Relaxed structures from a DFT study of these cases:
- tetrakis(ethylmethylamido)hafnium adsorbed on a full inhibitor layer of butanethiol (bound by BuSH → C4H9* + S* + ½ H2; 2.7 per nm²), less one molecule per cell, on bare W(110)
- the reaction Hf(NEtMe)4 → Hf(NEtMe)3* + NEtMe* (Hf(NEtMe)4 = tetrakis(ethylmethylamido)hafnium) at a full inhibitor layer of butanethiol (bound by BuSH → C4H9* + S* + ½ H2; 2.7 per nm²) on bare W(110)
- the reaction [S]* + Hf(NEtMe)4 → NEtMe* + [S]Hf(NEtMe)3* (Hf(NEtMe)4 = tetrakis(ethylmethylamido)hafnium) at a full inhibitor layer of butanethiol (bound by BuSH → C4H9* + S* + ½ H2; 2.7 per nm²) on bare W(110)
- the reaction Hf(NEtMe)4 → C12H31HfN4* + H* (by C-H scission; Hf(NEtMe)4 = tetrakis(ethylmethylamido)hafnium) at a full inhibitor layer of butanethiol (bound by BuSH → C4H9* + S* + ½ H2; 2.7 per nm²), less one molecule per cell, on bare W(110)
- the reaction Hf(NEtMe)4 → C12H31HfN4* + H* (by C-H scission; Hf(NEtMe)4 = tetrakis(ethylmethylamido)hafnium) at a full inhibitor layer of butanethiol (bound by BuSH → C4H9* + S* + ½ H2; 2.7 per nm²) on bare W(110)
- tetrakis(ethylmethylamido)hafnium adsorbed on a full inhibitor layer of butanethiol (bound by BuSH → C4H9* + S* + ½ H2; 2.7 per nm²) on bare W(110)

They can include metastable forms and reference structures, such as a clean host or a free molecule. Learned potentials proposed many of the starting structures, and made any amorphous part.

A slab (C28H68HfN4S4W84), relaxed in r2SCAN+rVV10 with the first 42 atoms held:
189
Lattice="12.9382 0 0 -5.9863 11.47 0 0 0 30" pbc="T T F"
W 3.862 0.273 6
W 11.586 0.819 6
W 6.373 1.365 6
W 1.159 1.912 6
W 8.883 2.458 6
W 3.669 3.004 6
W -1.545 3.55 6
W 6.179 4.096 6
W 0.965 4.643 6
W 8.69 5.189 6
W 3.476 5.735 6
W -1.738 6.281 6
W 5.986 6.827 6
W 0.772 7.374 6
W 8.497 7.92 6
W 3.283 8.466 6
W -1.931 9.012 6
W 5.793 9.558 6
W 0.579 10.104 6
W -4.635 10.651 6
W 3.09 11.197 6
W 0 0 8.235
W 7.724 0.546 8.235
W 2.51 1.092 8.235
W 10.235 1.639 8.235
W 5.021 2.185 8.235
W -0.193 2.731 8.235
W 7.531 3.277 8.235
W 2.317 3.823 8.235
W 10.042 4.37 8.235
W 4.828 4.916 8.235
W -0.386 5.462 8.235
W 7.338 6.008 8.235
W 2.124 6.554 8.235
W -3.09 7.101 8.235
W 4.635 7.647 8.235
W -0.579 8.193 8.235
W 7.145 8.739 8.235
W 1.931 9.285 8.235
W -3.283 9.832 8.235
W 4.441 10.378 8.235
W -0.772 10.924 8.235
W -1.538 3.556 10.44
W 3.872 0.267 10.473
W 11.578 0.826 10.478
W 6.36 1.353 10.463
W 1.174 1.921 10.482
W 8.895 2.464 10.489
W 3.675 2.986 10.493
W 6.187 4.102 10.485
W 1.003 4.644 10.471
W 8.701 5.183 10.477
W 3.475 5.733 10.495
W -1.734 6.274 10.461
W 5.982 6.853 10.466
W 0.768 7.38 10.491
W 8.467 7.927 10.459
W 3.251 8.465 10.457
W -1.922 9.01 10.469
W 5.777 9.545 10.454
W 0.572 10.094 10.467
W -4.635 10.653 10.48
W 3.08 11.197 10.463
W 7.755 0.498 12.636
W -0.171 2.762 12.627
W 7.499 3.21 12.632
W 4.832 4.892 12.568
W -0.356 5.413 12.593
W -3.114 7.15 12.576
W 4.662 7.685 12.635
W 4.422 10.374 12.63
W -0.815 10.9 12.624
W 6.909 11.418 12.593
W 2.542 1.116 12.691
W 10.235 1.638 12.679
W 5.02 2.179 12.727
W 10.044 4.382 12.726
W 7.397 5.991 12.731
W -0.631 8.191 12.682
W 1.927 9.196 12.654
W -3.349 9.786 12.676
W 2.309 3.905 12.753
W 2.164 6.548 12.798
W 7.194 8.753 12.784
S -1.787 6.24 14.34
C 9.439 0.35 14.36
C 4.358 0.851 14.445
S 0.757 1.312 14.381
S 6.128 7.208 14.449
S 8.306 4.491 14.467
H 8.342 0.201 14.633
N 2.411 5.133 14.613
H 3.921 10.821 14.648
H 10.686 2.169 14.672
H 5.462 2.781 14.686
C 1.757 8.306 14.716
C -4.455 9.438 14.716
H -3.649 10.236 14.682
H -1.116 11.34 14.692
H 3.309 0.667 14.758
H 2.338 9.27 14.772
H 4.524 4.809 14.854
H -0.318 8.954 14.956
H 0.446 5.699 15.126
H 7.657 10.064 15.075
H 2.468 7.634 15.21
C 10.036 1.43 15.255
C 4.924 1.975 15.3
H 0.358 3.404 15.344
C 3.639 5.176 15.396
H 8.68 7.399 15.465
H 9.232 2.069 15.638
C 1.329 5.253 15.587
C 0.487 8.473 15.551
H 4.083 2.512 15.747
H 3.873 6.181 15.762
C -4.065 8.423 15.797
H 6.803 1.134 15.877
H 0.073 7.51 15.858
H 11.644 0.201 15.971
H -2.982 8.476 15.971
C 0.895 3.912 16.156
H 3.576 4.487 16.272
C 10.907 0.895 16.388
C 5.931 1.581 16.369
H 1.718 3.213 16.383
H 1.643 6.01 16.358
H 1.104 10.307 16.489
H 6.843 3.534 16.592
H 11.474 1.723 16.829
C 0.677 9.344 16.792
H 7.051 8.626 16.873
H -1.354 10.081 16.895
H 5.485 0.805 17.002
H 0.139 3.957 16.961
H 3.555 8.104 17.025
H 3.533 10.83 17.038
C 8.12 8.665 17.105
H -4.683 10.83 17.098
C 6.348 2.78 17.209
H -1.904 4.717 17.302
C 10.069 0.206 17.457
H 1.417 8.873 17.451
C -0.63 9.573 17.538
H -2.507 6.335 17.611
H 5.225 8.236 17.567
H 5.471 3.244 17.672
H 8.315 7.839 17.801
H -1.088 8.626 17.842
C -4.493 9.994 17.777
H 9.338 0.896 17.89
H 4.497 5.924 17.911
C 4.204 8.054 17.902
H 7.035 2.494 18.01
H -0.103 6.399 17.972
H 2.603 1.213 18.088
C -2.039 5.469 18.083
H -3.441 10.038 18.073
H 1.064 2.074 18.181
Hf 1.823 4.697 18.333
H 4.711 11.293 18.265
H -0.49 10.182 18.435
C 4.115 6.699 18.587
H 3.923 8.862 18.578
C 1.988 1.858 18.729
C -0.718 5.872 18.729
H -5.1 10.149 18.673
H 10.204 5.072 18.825
N 2.771 6.325 19.032
N 2.706 3.076 19.116
N 0.076 4.771 19.278
H 4.474 2.018 19.464
H -0.899 6.625 19.511
H 4.786 6.692 19.46
H 1.698 1.278 19.614
H 5.131 4.409 19.638
H 2.026 8.229 19.637
C 3.817 2.728 19.988
H -1.45 3.478 19.977
C 2.254 7.236 20.042
C -0.564 4.018 20.331
C 4.626 3.913 20.467
H 1.342 6.833 20.482
H 0.138 3.289 20.738
H 2.991 7.369 20.846
H 3.415 2.182 20.856
H 3.992 4.647 20.968
H -0.883 4.679 21.148
H 5.39 3.577 21.169

A slab (C28H68HfN4S4W84), relaxed in r2SCAN+rVV10 with the first 42 atoms held:
189
Lattice="12.9382 0 0 -5.9863 11.47 0 0 0 30" pbc="T T F"
W 3.862 0.273 6
W 11.586 0.819 6
W 6.373 1.365 6
W 1.159 1.912 6
W 8.883 2.458 6
W 3.669 3.004 6
W -1.545 3.55 6
W 6.179 4.096 6
W 0.965 4.643 6
W 8.69 5.189 6
W 3.476 5.735 6
W -1.738 6.281 6
W 5.986 6.827 6
W 0.772 7.374 6
W 8.497 7.92 6
W 3.283 8.466 6
W -1.931 9.012 6
W 5.793 9.558 6
W 0.579 10.104 6
W -4.635 10.651 6
W 3.09 11.197 6
W 0 0 8.235
W 7.724 0.546 8.235
W 2.51 1.092 8.235
W 10.235 1.639 8.235
W 5.021 2.185 8.235
W -0.193 2.731 8.235
W 7.531 3.277 8.235
W 2.317 3.823 8.235
W 10.042 4.37 8.235
W 4.828 4.916 8.235
W -0.386 5.462 8.235
W 7.338 6.008 8.235
W 2.124 6.554 8.235
W -3.09 7.101 8.235
W 4.635 7.647 8.235
W -0.579 8.193 8.235
W 7.145 8.739 8.235
W 1.931 9.285 8.235
W -3.283 9.832 8.235
W 4.441 10.378 8.235
W -0.772 10.924 8.235
W 3.886 0.264 10.441
W -1.545 3.56 10.425
W 3.274 8.474 10.449
W 0.584 10.104 10.441
W 11.593 0.826 10.48
W 6.371 1.367 10.469
W 1.167 1.917 10.471
W 8.887 2.46 10.479
W 3.683 3.027 10.508
W 6.18 4.106 10.514
W 0.971 4.637 10.464
W 8.69 5.188 10.475
W 3.465 5.718 10.528
W -1.748 6.281 10.477
W 5.964 6.819 10.477
W 0.772 7.363 10.487
W 8.475 7.921 10.466
W -1.943 9.012 10.473
W 5.799 9.575 10.461
W -4.634 10.657 10.49
W 3.097 11.196 10.465
W 7.818 0.491 12.605
W 2.564 1.099 12.567
W -0.244 2.802 12.603
W 10.014 4.344 12.647
W -3.121 7.13 12.648
W 4.684 7.7 12.623
W -0.613 8.255 12.639
W 7.181 8.756 12.602
W 1.924 9.211 12.649
W 4.476 10.371 12.631
W -0.768 10.903 12.614
W 0.042 0.033 12.738
W 10.266 1.638 12.678
W 5.092 2.097 12.735
W 7.504 3.212 12.652
W -0.419 5.461 12.659
W 7.377 6.025 12.734
W 2.06 6.616 12.671
W -3.313 9.868 12.707
W 2.329 3.788 12.769
W 4.724 4.895 12.789
C 9.473 0.328 14.339
S 1.113 1.864 14.341
S -1.497 6.813 14.387
C -5.039 9.89 14.417
N 3.448 4.295 14.535
S 8.401 4.501 14.5
S 5.67 6.428 14.47
H 8.377 0.189 14.598
C 5.095 0.602 14.644
H 3.932 10.793 14.636
H -0.832 10.927 14.598
H 10.649 2.184 14.729
C 2.167 8.198 14.698
H 2.29 9.327 14.664
H 7.245 10.772 14.697
H 5.049 2.929 14.761
H 7.287 9.04 14.798
H -2.936 10.483 14.801
H 2.287 5.979 14.895
H 4.078 0.717 15.026
H 3.169 7.909 15.029
C 10.053 1.384 15.279
C 4.211 3.36 15.338
C -3.797 9.973 15.312
H 6.929 1.535 15.411
C 2.813 5.22 15.478
H -3.452 8.965 15.546
H 9.237 1.956 15.732
H 0.741 6.923 15.736
H 0.311 8.595 15.72
H 5.498 8.738 15.748
H 11.792 0.272 15.798
C 6.07 0.962 15.785
H 3.61 2.544 15.753
C 1.169 7.924 15.822
H 0.911 4.264 15.856
H 1.212 10.611 15.929
H 4.727 3.9 16.141
H 3.592 5.742 16.053
H 1.413 0.239 16.325
C 10.988 0.797 16.323
C 1.798 4.575 16.413
H 5.555 1.634 16.48
Hf 7.46 6.097 16.491
C -4.106 10.759 16.597
C 0.565 11.214 16.573
H -0.862 2.626 16.717
H 10.09 4.385 16.8
H -1.631 5.633 16.791
C 5.629 8.772 16.83
H -0.296 10.576 16.797
H 10.434 0.034 16.885
H 2.203 3.704 16.932
H 3.749 0.282 17.083
H -2.154 7.871 17.085
H 5.992 9.775 17.095
H -4.872 10.185 17.129
H 1.491 5.295 17.174
N 9.372 6.312 17.209
C 1.794 8.072 17.206
C 11.561 1.835 17.269
C -2.531 5.289 17.326
H 2.587 7.324 17.325
N 6.548 7.75 17.292
H 4.633 8.664 17.276
H 2.299 9.042 17.275
H 8.367 3.488 17.365
H -3.793 8.368 17.539
C -2.931 11.035 17.523
H 8.157 0.703 17.686
N 6.65 4.661 17.674
C -3.048 7.588 17.663
H -2.368 10.129 17.757
C 7.275 0.083 17.868
H 10.769 2.298 17.861
H 6.959 2.589 17.885
H -0.66 1.387 17.962
H 4.406 3.03 18.039
C 7.49 3.53 18.015
H 4.847 5.557 18.176
H 0.257 6.966 18.264
C 0.775 7.928 18.328
H 0.011 8.707 18.266
H 1.617 10.653 18.39
H 6.618 0.63 18.55
H -3.286 11.457 18.466
C 5.533 4.82 18.601
H -2.762 7.579 18.724
C 6.86 7.945 18.715
H -1.334 4.222 18.778
C -2.148 4.948 18.765
H 7.507 8.83 18.838
C 4.758 3.545 18.934
H 7.847 3.577 19.056
H 7.45 7.09 19.066
H 9.942 4.529 19.31
H -1.801 5.828 19.308
H 1.242 7.993 19.314
H 5.359 2.843 19.514
H 3.886 3.806 19.536
H 4.897 7.361 19.474
H 5.173 9.104 19.467
H 5.897 5.239 19.554
C 5.648 8.135 19.628
H 5.971 8.097 20.671

A slab (C19H44NS3W84), relaxed in r2SCAN+rVV10 with the first 42 atoms held:
151
Lattice="12.9382 0 0 -5.9863 11.47 0 0 0 30" pbc="T T F"
W 3.862 0.273 6
W 11.586 0.819 6
W 6.373 1.365 6
W 1.159 1.912 6
W 8.883 2.458 6
W 3.669 3.004 6
W -1.545 3.55 6
W 6.179 4.096 6
W 0.965 4.643 6
W 8.69 5.189 6
W 3.476 5.735 6
W -1.738 6.281 6
W 5.986 6.827 6
W 0.772 7.374 6
W 8.497 7.92 6
W 3.283 8.466 6
W -1.931 9.012 6
W 5.793 9.558 6
W 0.579 10.104 6
W -4.635 10.651 6
W 3.09 11.197 6
W 0 0 8.235
W 7.724 0.546 8.235
W 2.51 1.092 8.235
W 10.235 1.639 8.235
W 5.021 2.185 8.235
W -0.193 2.731 8.235
W 7.531 3.277 8.235
W 2.317 3.823 8.235
W 10.042 4.37 8.235
W 4.828 4.916 8.235
W -0.386 5.462 8.235
W 7.338 6.008 8.235
W 2.124 6.554 8.235
W -3.09 7.101 8.235
W 4.635 7.647 8.235
W -0.579 8.193 8.235
W 7.145 8.739 8.235
W 1.931 9.285 8.235
W -3.283 9.832 8.235
W 4.441 10.378 8.235
W -0.772 10.924 8.235
W -1.555 3.564 10.445
W 8.699 5.193 10.449
W 3.273 8.477 10.443
W 0.576 10.101 10.448
W 3.883 0.263 10.451
W 11.593 0.829 10.48
W 6.367 1.364 10.475
W 1.171 1.916 10.476
W 8.885 2.459 10.471
W 3.689 3.025 10.52
W 6.185 4.094 10.493
W 0.986 4.637 10.451
W 3.472 5.718 10.53
W -1.746 6.283 10.468
W 5.971 6.811 10.483
W 0.77 7.366 10.489
W 8.476 7.928 10.461
W -1.937 9.006 10.488
W 5.798 9.576 10.472
W -4.635 10.655 10.5
W 3.097 11.203 10.465
W 7.806 0.497 12.604
W 2.576 1.09 12.593
W -0.197 2.765 12.596
W 7.543 3.288 12.601
W 10.014 4.37 12.634
W -0.343 5.441 12.631
W -3.151 7.115 12.641
W 4.639 7.726 12.626
W -0.636 8.229 12.649
W 7.145 8.746 12.62
W 1.91 9.241 12.632
W 4.456 10.395 12.631
W -0.779 10.895 12.635
W 0.048 0.02 12.743
W 10.269 1.679 12.7
W 5.099 2.096 12.731
W 7.361 5.978 12.658
W 2.053 6.611 12.675
W -3.314 9.829 12.721
W 2.351 3.799 12.787
W 4.758 4.919 12.812
C 9.475 0.379 14.36
S 1.132 1.852 14.369
S -1.904 6.005 14.365
S 5.811 6.555 14.406
C -5.134 9.853 14.466
H 8.379 0.255 14.613
H 10.642 2.277 14.634
N 3.466 4.372 14.553
H -0.813 10.973 14.636
C 5.055 0.641 14.671
C 2.032 8.264 14.682
H 2.158 9.392 14.662
H 7.248 10.801 14.731
H 3.94 10.858 14.674
H 5.044 3.02 14.85
H 2.243 6.036 14.845
H 7.097 9.086 14.851
H -2.975 10.218 14.907
H 4.038 0.714 15.072
H 2.998 7.967 15.102
C 10.055 1.482 15.235
H 6.857 1.685 15.355
C 4.201 3.448 15.404
C -3.905 9.802 15.38
C 2.796 5.315 15.456
H 0.517 6.965 15.544
H 0.058 8.642 15.467
H -3.679 8.756 15.608
H 9.244 2.079 15.659
C 0.911 7.976 15.678
H 11.841 0.465 15.821
C 6.041 1.082 15.777
H 3.584 2.634 15.797
H 0.965 4.242 15.825
H 3.551 5.888 16.014
H 1.28 10.793 15.962
H 4.661 3.998 16.237
C 11.029 1.016 16.307
H 1.713 0.177 16.432
C 1.789 4.671 16.397
H 5.513 1.741 16.472
H -0.86 2.901 16.457
C 0.651 11.418 16.602
C -4.142 10.588 16.674
H 10.511 0.304 16.96
H 2.233 3.885 17.009
H -0.146 10.758 16.956
C 11.589 2.177 17.113
H 1.381 5.422 17.074
C 1.351 8.14 17.132
H -5.096 10.244 17.092
H 2.165 7.435 17.332
H 1.784 9.134 17.277
H -2.087 10.79 17.307
H 8.231 1.143 17.467
H 10.796 2.7 17.654
C -3.034 10.411 17.696
C 7.435 0.468 17.79
H -0.611 1.836 17.842
H -2.896 9.358 17.949
H -0.236 6.928 17.977
H -0.583 8.651 17.96
C 0.211 7.916 18.114
H 1.909 11.128 18.359
H 6.791 1.028 18.473
H -3.254 10.953 18.618
H 0.545 7.996 19.15

A molecule (C9H24HfN3S, net moment 1 μB), relaxed in r2SCAN+rVV10:
38
C9H24HfN3S
S -0.917 -1.573 -2.516
Hf -0.197 -0.437 -0.604
C 0.589 1.935 1.327
C -0.692 2.336 0.609
N -1.097 1.375 -0.401
C -2.177 1.889 -1.224
H 1.436 1.905 0.637
H 0.506 0.952 1.803
H 0.827 2.649 2.116
H -1.499 2.48 1.347
H -0.539 3.321 0.139
H -3.062 2.131 -0.619
H -2.468 1.154 -1.974
H -1.876 2.81 -1.746
C -2.745 -1.722 2.258
C -1.303 -1.221 2.215
N -0.573 -1.616 1.02
C -0.252 -3.032 0.995
H -3.294 -1.358 1.388
H -3.244 -1.363 3.16
H -2.797 -2.811 2.263
H -1.32 -0.128 2.27
H -0.765 -1.574 3.11
H 0.428 -3.304 1.815
H 0.223 -3.301 0.049
H -1.145 -3.662 1.079
C 1.608 1.663 -2.546
C 2.521 0.619 -1.934
N 1.825 -0.371 -1.14
C 2.695 -1.464 -0.761
H 2.189 2.353 -3.16
H 1.086 2.242 -1.783
H 0.855 1.188 -3.18
H 3.289 1.105 -1.308
H 3.076 0.1 -2.73
H 3.545 -1.1 -0.168
H 3.101 -1.969 -1.646
H 2.162 -2.201 -0.159

A slab (C24H59HfN4S3W84), relaxed in r2SCAN+rVV10 with the first 42 atoms held:
175
Lattice="12.9382 0 0 -5.9863 11.47 0 0 0 30" pbc="T T F"
W 3.862 0.273 6
W 11.586 0.819 6
W 6.373 1.365 6
W 1.159 1.912 6
W 8.883 2.458 6
W 3.669 3.004 6
W -1.545 3.55 6
W 6.179 4.096 6
W 0.965 4.643 6
W 8.69 5.189 6
W 3.476 5.735 6
W -1.738 6.281 6
W 5.986 6.827 6
W 0.772 7.374 6
W 8.497 7.92 6
W 3.283 8.466 6
W -1.931 9.012 6
W 5.793 9.558 6
W 0.579 10.104 6
W -4.635 10.651 6
W 3.09 11.197 6
W 0 0 8.235
W 7.724 0.546 8.235
W 2.51 1.092 8.235
W 10.235 1.639 8.235
W 5.021 2.185 8.235
W -0.193 2.731 8.235
W 7.531 3.277 8.235
W 2.317 3.823 8.235
W 10.042 4.37 8.235
W 4.828 4.916 8.235
W -0.386 5.462 8.235
W 7.338 6.008 8.235
W 2.124 6.554 8.235
W -3.09 7.101 8.235
W 4.635 7.647 8.235
W -0.579 8.193 8.235
W 7.145 8.739 8.235
W 1.931 9.285 8.235
W -3.283 9.832 8.235
W 4.441 10.378 8.235
W -0.772 10.924 8.235
W -1.541 3.545 10.413
W 5.967 6.839 10.43
W 3.881 0.251 10.454
W 11.593 0.823 10.481
W 6.38 1.374 10.465
W 1.168 1.897 10.471
W 8.878 2.458 10.482
W 3.669 2.994 10.48
W 6.18 4.106 10.484
W 0.977 4.631 10.474
W 8.681 5.205 10.477
W 3.47 5.728 10.486
W -1.747 6.283 10.502
W 0.772 7.367 10.492
W 8.487 7.923 10.485
W 3.273 8.464 10.474
W -1.949 8.992 10.498
W 5.797 9.573 10.475
W 0.579 10.116 10.457
W -4.629 10.657 10.501
W 3.096 11.203 10.483
W 2.615 1.079 12.619
W 5.073 2.195 12.646
W -0.236 2.778 12.606
W 10.073 4.296 12.597
W 4.802 4.897 12.613
W 7.257 6.053 12.647
W 7.104 8.706 12.617
W 1.919 9.226 12.638
W 4.466 10.438 12.642
W -0.749 10.919 12.606
W 0.061 0.029 12.732
W 7.774 0.532 12.654
W 10.25 1.64 12.71
W 7.532 3.297 12.668
W 2.335 3.805 12.666
W -0.424 5.448 12.663
W 2.129 6.525 12.725
W -3.131 7.065 12.742
W 4.619 7.682 12.655
W -0.572 8.244 12.66
W -3.316 9.817 12.747
C 9.425 0.389 14.405
S 1.243 2.015 14.354
S 8.572 4.966 14.353
S -1.348 6.864 14.441
C 2.878 7.848 14.382
C -5.077 9.922 14.376
H 10.6 2.287 14.629
H 1.733 5.911 14.587
H 2.439 8.867 14.635
H 8.328 0.265 14.675
H 3.957 7.947 14.706
H 7.19 9.065 14.69
H 7.226 10.812 14.688
H 3.895 10.875 14.72
H 5.598 2.292 14.816
H -2.848 9.803 14.775
H -0.478 11.237 15.032
C 10.008 1.515 15.25
C 2.192 6.785 15.218
C -3.862 9.9 15.3
H 9.19 2.13 15.64
H 3.992 5.745 15.669
H 1.291 7.193 15.684
H 5.714 4.489 15.784
H -4.018 7.819 15.794
H -3.782 10.873 15.792
H 11.729 0.433 15.916
C 5.323 2.38 15.916
H 4.224 2.456 15.931
H 4.045 0.15 15.972
C 5.129 0.018 16.054
H 2.126 4.141 16.143
C 3.099 6.075 16.21
H -0.733 2.873 16.284
C -3.923 8.77 16.327
H 1.502 10.178 16.315
C 10.971 1.095 16.35
H 7.059 3.547 16.404
C 5.972 3.644 16.425
N 5.771 1.194 16.582
H -1.802 8.554 16.702
H -0.671 10.6 16.674
H 3.178 9.823 16.751
C 2.421 4.891 16.883
H 8.093 8.903 16.905
C 11.639 2.291 17.015
H 3.431 6.807 16.956
H 10.409 0.504 17.085
C 2.146 9.863 17.14
C -2.724 8.734 17.261
H 1.52 5.202 17.419
H 1.868 8.83 17.407
H 10.9 2.958 17.465
H 5.666 3.862 17.451
H 3.091 4.407 17.597
H -0.609 1.974 17.799
H -2.612 9.675 17.807
H 3.413 1.442 17.917
H 8.722 2.381 17.97
H -2.828 7.93 17.992
N 2.043 10.756 18.277
Hf 6.555 0.712 18.418
H 8.229 3.99 18.486
C 8.382 2.962 18.839
H 3.993 10.297 18.904
C 3.461 1.688 18.98
H 4.226 2.461 19.114
H 2.502 2.123 19.267
C 2.969 10.335 19.314
N 7.19 2.361 19.406
H 9.216 2.973 19.56
H 2.735 9.297 19.611
H -2.994 11.166 19.635
N -0.903 11.374 19.583
C 3.764 0.461 19.824
H 5.456 4.471 19.887
H -1.481 9.398 20.083
H 7.094 5.049 20.207
H 0.258 9.712 20.151
H 9.273 0.764 20.308
C -0.722 10.151 20.345
C 2.962 11.221 20.547
C 6.304 4.389 20.57
C 6.782 2.942 20.669
H 3.665 0.721 20.892
H 1.966 11.285 20.994
H 5.979 2.323 21.082
H 3.638 10.815 21.302
H 7.618 2.89 21.388
H -0.806 10.331 21.428
H 5.99 4.755 21.55

A slab (C24H59HfN4S3W84), relaxed in r2SCAN+rVV10 with the first 42 atoms held:
175
Lattice="12.9382 0 0 -5.9863 11.47 0 0 0 30" pbc="T T F"
W 3.862 0.273 6
W 11.586 0.819 6
W 6.373 1.365 6
W 1.159 1.912 6
W 8.883 2.458 6
W 3.669 3.004 6
W -1.545 3.55 6
W 6.179 4.096 6
W 0.965 4.643 6
W 8.69 5.189 6
W 3.476 5.735 6
W -1.738 6.281 6
W 5.986 6.827 6
W 0.772 7.374 6
W 8.497 7.92 6
W 3.283 8.466 6
W -1.931 9.012 6
W 5.793 9.558 6
W 0.579 10.104 6
W -4.635 10.651 6
W 3.09 11.197 6
W 0 0 8.235
W 7.724 0.546 8.235
W 2.51 1.092 8.235
W 10.235 1.639 8.235
W 5.021 2.185 8.235
W -0.193 2.731 8.235
W 7.531 3.277 8.235
W 2.317 3.823 8.235
W 10.042 4.37 8.235
W 4.828 4.916 8.235
W -0.386 5.462 8.235
W 7.338 6.008 8.235
W 2.124 6.554 8.235
W -3.09 7.101 8.235
W 4.635 7.647 8.235
W -0.579 8.193 8.235
W 7.145 8.739 8.235
W 1.931 9.285 8.235
W -3.283 9.832 8.235
W 4.441 10.378 8.235
W -0.772 10.924 8.235
W 3.879 0.249 10.449
W -1.542 3.544 10.412
W 5.968 6.839 10.432
W 11.593 0.823 10.48
W 6.379 1.377 10.466
W 1.167 1.898 10.471
W 8.875 2.458 10.485
W 3.671 2.995 10.48
W 6.179 4.105 10.489
W 0.975 4.632 10.473
W 8.681 5.205 10.477
W 3.47 5.729 10.487
W -1.748 6.282 10.503
W 0.773 7.367 10.491
W 8.488 7.924 10.489
W 3.275 8.464 10.473
W -1.949 8.988 10.493
W 5.8 9.571 10.475
W 0.58 10.115 10.454
W -4.63 10.657 10.499
W 3.097 11.203 10.481
W 2.612 1.082 12.615
W 5.07 2.187 12.644
W -0.241 2.775 12.606
W 10.07 4.293 12.592
W 4.803 4.886 12.622
W 7.255 6.057 12.646
W 7.116 8.715 12.626
W 1.917 9.225 12.638
W 4.465 10.439 12.638
W -0.747 10.918 12.58
W 0.058 0.025 12.728
W 7.765 0.531 12.657
W 10.244 1.638 12.707
W 7.523 3.303 12.684
W 2.336 3.806 12.666
W -0.425 5.45 12.66
W 2.132 6.525 12.725
W 4.624 7.68 12.65
W -0.568 8.244 12.661
W -3.309 9.816 12.748
W -3.133 7.061 12.752
C 9.428 0.376 14.396
S 1.255 2.05 14.355
S 8.603 5.018 14.35
S -1.336 6.862 14.441
C 2.896 7.849 14.378
C -5.045 9.955 14.39
H 1.746 5.918 14.603
H 2.459 8.865 14.641
H 8.333 0.236 14.657
H 10.558 2.294 14.655
H 3.979 7.95 14.695
H 7.266 9.087 14.742
H -2.783 9.913 14.705
H 7.241 10.836 14.693
H 3.904 10.865 14.715
H 5.177 1.639 15.075
C 2.224 6.785 15.225
C 9.981 1.504 15.26
C -3.791 10.009 15.26
H 6.568 3.501 15.633
H 4.01 5.695 15.636
H 9.147 2.091 15.657
H 1.337 7.199 15.715
H -3.7 11.01 15.694
H 11.765 0.516 15.91
H -3.881 7.956 15.882
H 3.904 2.438 16.028
H 0.527 11.078 15.972
C 4.755 1.746 16.107
H 2.091 4.179 16.222
C 3.146 6.071 16.2
C -3.753 8.939 16.347
H 0.442 9.35 16.317
H 2.007 10.178 16.332
H 4.358 0.754 16.366
C 10.943 1.085 16.36
H -0.901 2.952 16.446
H -1.61 8.761 16.501
C 0.943 10.288 16.604
C 6.221 3.518 16.682
H 5.371 4.22 16.685
C 2.451 4.933 16.929
H 3.53 6.81 16.913
H 10.415 0.402 17.037
N 5.762 2.192 17.04
H -4.617 9.1 17.002
C 11.489 2.286 17.118
C -2.461 8.99 17.144
H 7.612 5.049 17.26
H 8.209 3.411 17.518
H 1.59 5.295 17.497
H 10.678 2.865 17.569
C 7.321 4.046 17.576
H 3.13 4.436 17.625
H -2.302 9.982 17.576
H 2.194 1.618 17.699
H -0.77 1.978 17.914
H -2.467 8.265 17.96
N 0.795 10.585 18.014
H 2.345 9.257 18.493
Hf 5.95 0.892 18.616
H 7.002 4.082 18.62
H 0.727 8.577 18.602
C 2 1.79 18.76
C 1.313 9.489 18.811
H 8.778 1.365 18.907
H 1.466 2.738 18.855
H 1.339 1 19.122
H 3.904 2.68 19.198
N 4.115 0.621 19.457
C 3.305 1.83 19.554
H -3.433 10.653 19.641
C 8.508 1.795 19.88
H 8.876 2.83 19.88
H -1.821 10.081 20.04
N 7.078 1.697 20.098
C -2.48 10.948 20.102
C 1.309 9.765 20.305
H 9.071 1.242 20.648
H 3.078 2.042 20.612
H 1.966 10.599 20.554
H 0.307 10.012 20.666
H 1.648 8.885 20.854
H 6.102 4.13 21.024
H -2.681 11.15 21.166
C 6.671 2.083 21.438
H 5.64 1.75 21.591
H 7.772 3.96 21.576
C 6.756 3.584 21.707
H 7.289 1.548 22.178
H 6.449 3.809 22.73
